Relaxed structures: BaMgAsBr

Biaxial strain was applied to BaMgAsBr in the (110) plane. Positive strain is tensile. Indices refer to the conventional cell of the ordered crystal (P4/nmm). The atoms and the rest of the lattice relaxed, so that the only stress is the imposed one.

BaMgAsBr (P4/nmm), relaxed in LDA (VASP):
{"group": "P4/nmm", "origin": 2, "cell": {"a": 4.668, "c": 10.032}, "sites": [["As", "2c", 0.25, 0.25, 0.1367], ["Ba", "2c", 0.25, 0.25, 0.7058], ["Br", "2b", 0.25, 0.75, 0.5], ["Mg", "2a", 0.25, 0.75, 0]]}

BaMgAsBr (P4/nmm), relaxed in vdW-DF3-opt1 (Quantum ESPRESSO):
{"group": "P4/nmm", "origin": 2, "cell": {"a": 4.729, "c": 10.194}, "sites": [["As", "2c", 0.25, 0.25, 0.1355], ["Ba", "2c", 0.25, 0.25, 0.706], ["Br", "2b", 0.25, 0.75, 0.5], ["Mg", "2a", 0.25, 0.75, 0]]}

BaMgAsBr (P4/nmm), relaxed in vdW-DF (SIESTA):
{"group": "P4/nmm", "origin": 2, "cell": {"a": 4.861, "c": 10.641}, "sites": [["As", "2c", 0.25, 0.25, 0.133], ["Ba", "2c", 0.25, 0.25, 0.7039], ["Br", "2b", 0.25, 0.75, 0.5], ["Mg", "2a", 0.25, 0.75, 0]]}

BaMgAsBr (P4/nmm), -2% biaxial strain in the (110) plane, relaxed in r2SCAN (our DFT code):
{"group": "Cmme", "cell": {"a": 6.609, "b": 6.819, "c": 10.172}, "sites": [["As", "4g", 0, 0.25, 0.8686], ["Ba", "4g", 0, 0.25, 0.294], ["Br", "4b", 0.25, 0, 0.5], ["Mg", "4a", 0.25, 0, 0]]}

BaMgAsBr (P4/nmm), -2% biaxial strain in the (110) plane, relaxed in PBEsol (our DFT code):
{"group": "Cmme", "cell": {"a": 6.539, "b": 6.748, "c": 9.969}, "sites": [["As", "4g", 0, 0.25, 0.8626], ["Ba", "4g", 0, 0.25, 0.2934], ["Br", "4b", 0.25, 0, 0.5], ["Mg", "4a", 0.25, 0, 0]]}

BaMgAsBr (P4/nmm), -2% biaxial strain in the (110) plane, relaxed in HSE06 (our DFT code):
{"group": "Cmme", "cell": {"a": 6.606, "b": 6.818, "c": 10.163}, "sites": [["As", "4g", 0, 0.25, 0.8681], ["Ba", "4g", 0, 0.25, 0.2944], ["Br", "4b", 0.25, 0, 0.5], ["Mg", "4a", 0.25, 0, 0]]}

BaMgAsBr (P4/nmm), -1% biaxial strain in the (110) plane, relaxed in r2SCAN (our DFT code):
{"group": "Cmme", "cell": {"a": 6.677, "b": 6.781, "c": 10.276}, "sites": [["As", "4g", 0, 0.25, 0.8692], ["Ba", "4g", 0, 0.25, 0.2949], ["Br", "4b", 0.25, 0, 0.5], ["Mg", "4a", 0.25, 0, 0]]}

BaMgAsBr (P4/nmm), -1% biaxial strain in the (110) plane, relaxed in PBEsol (our DFT code):
{"group": "Cmme", "cell": {"a": 6.606, "b": 6.709, "c": 10.07}, "sites": [["As", "4g", 0, 0.25, 0.8633], ["Ba", "4g", 0, 0.25, 0.2943], ["Br", "4b", 0.25, 0, 0.5], ["Mg", "4a", 0.25, 0, 0]]}

BaMgAsBr (P4/nmm), -1% biaxial strain in the (110) plane, relaxed in HSE06 (our DFT code):
{"group": "Cmme", "cell": {"a": 6.674, "b": 6.778, "c": 10.267}, "sites": [["As", "4g", 0, 0.25, 0.8688], ["Ba", "4g", 0, 0.25, 0.2953], ["Br", "4b", 0.25, 0, 0.5], ["Mg", "4a", 0.25, 0, 0]]}

BaMgAsBr (P4/nmm), +1% biaxial strain in the (110) plane, relaxed in r2SCAN (our DFT code):
{"group": "Cmme", "cell": {"a": 6.711, "b": 6.812, "c": 10.483}, "sites": [["As", "4g", 0, 0.25, 0.1294], ["Ba", "4g", 0, 0.25, 0.7032], ["Br", "4b", 0.25, 0, 0.5], ["Mg", "4a", 0.25, 0, 0]]}

BaMgAsBr (P4/nmm), +1% biaxial strain in the (110) plane, relaxed in PBEsol (our DFT code):
{"group": "Cmme", "cell": {"a": 6.638, "b": 6.739, "c": 10.274}, "sites": [["As", "4g", 0, 0.25, 0.135], ["Ba", "4g", 0, 0.25, 0.7037], ["Br", "4b", 0.25, 0, 0.5], ["Mg", "4a", 0.25, 0, 0]]}

BaMgAsBr (P4/nmm), +1% biaxial strain in the (110) plane, relaxed in HSE06 (our DFT code):
{"group": "Cmme", "cell": {"a": 6.706, "b": 6.808, "c": 10.474}, "sites": [["As", "4g", 0, 0.25, 0.1298], ["Ba", "4g", 0, 0.25, 0.7028], ["Br", "4b", 0.25, 0, 0.5], ["Mg", "4a", 0.25, 0, 0]]}

BaMgAsBr (P4/nmm), +2% biaxial strain in the (110) plane, relaxed in r2SCAN (our DFT code):
{"group": "Cmme", "cell": {"a": 6.679, "b": 6.879, "c": 10.587}, "sites": [["As", "4g", 0, 0.25, 0.1287], ["Ba", "4g", 0, 0.25, 0.7022], ["Br", "4b", 0.25, 0, 0.5], ["Mg", "4a", 0.25, 0, 0]]}

BaMgAsBr (P4/nmm), +2% biaxial strain in the (110) plane, relaxed in PBEsol (our DFT code):
{"group": "Cmme", "cell": {"a": 6.606, "b": 6.806, "c": 10.376}, "sites": [["As", "4g", 0, 0.25, 0.1342], ["Ba", "4g", 0, 0.25, 0.7026], ["Br", "4b", 0.25, 0, 0.5], ["Mg", "4a", 0.25, 0, 0]]}

BaMgAsBr (P4/nmm), +2% biaxial strain in the (110) plane, relaxed in LDA (VASP):
{"group": "Cmme", "cell": {"a": 6.534, "b": 6.734, "c": 10.233}, "sites": [["As", "4g", 0, 0.25, 0.135], ["Ba", "4g", 0, 0.25, 0.7036], ["Br", "4b", 0.25, 0, 0.5], ["Mg", "4a", 0.25, 0, 0]]}

BaMgAsBr (P4/nmm), +2% biaxial strain in the (110) plane, relaxed in vdW-DF3-opt1 (Quantum ESPRESSO):
{"group": "Cmme", "cell": {"a": 6.62, "b": 6.822, "c": 10.398}, "sites": [["As", "4g", 0, 0.25, 0.134], ["Ba", "4g", 0, 0.25, 0.7039], ["Br", "4b", 0.25, 0, 0.5], ["Mg", "4a", 0.25, 0, 0]]}

BaMgAsBr (P4/nmm), +2% biaxial strain in the (110) plane, relaxed in HSE06 (our DFT code):
{"group": "Cmme", "cell": {"a": 6.673, "b": 6.876, "c": 10.578}, "sites": [["As", "4g", 0, 0.25, 0.1291], ["Ba", "4g", 0, 0.25, 0.7018], ["Br", "4b", 0.25, 0, 0.5], ["Mg", "4a", 0.25, 0, 0]]}

BaMgAsBr (P4/nmm), +2% biaxial strain in the (110) plane, relaxed in vdW-DF (SIESTA):
{"group": "Cmme", "cell": {"a": 6.803, "b": 7.013, "c": 10.853}, "sites": [["As", "4g", 0, 0.25, 0.132], ["Ba", "4g", 0, 0.25, 0.7018], ["Br", "4b", 0.25, 0, 0.5], ["Mg", "4a", 0.25, 0, 0]]}

BaMgAsBr (P4/nmm), +2% biaxial strain in the (110) plane, other dimensions held, relaxed in r2SCAN (our DFT code):
{"group": "Cmme", "cell": {"a": 6.744, "b": 6.879, "c": 10.587}, "sites": [["As", "4g", 0, 0.25, 0.1277], ["Ba", "4g", 0, 0.25, 0.7019], ["Br", "4b", 0.25, 0, 0.5], ["Mg", "4a", 0.25, 0, 0]]}

BaMgAsBr (P4/nmm), +2% biaxial strain in the (110) plane, other dimensions held, relaxed in PBEsol (our DFT code):
{"group": "Cmme", "cell": {"a": 6.672, "b": 6.806, "c": 10.376}, "sites": [["As", "4g", 0, 0.25, 0.1331], ["Ba", "4g", 0, 0.25, 0.7024], ["Br", "4b", 0.25, 0, 0.5], ["Mg", "4a", 0.25, 0, 0]]}

BaMgAsBr (P4/nmm), +2% biaxial strain in the (110) plane, other dimensions held, relaxed in HSE06 (our DFT code):
{"group": "Cmme", "cell": {"a": 6.741, "b": 6.876, "c": 10.578}, "sites": [["As", "4g", 0, 0.25, 0.128], ["Ba", "4g", 0, 0.25, 0.7016], ["Br", "4b", 0.25, 0, 0.5], ["Mg", "4a", 0.25, 0, 0]]}
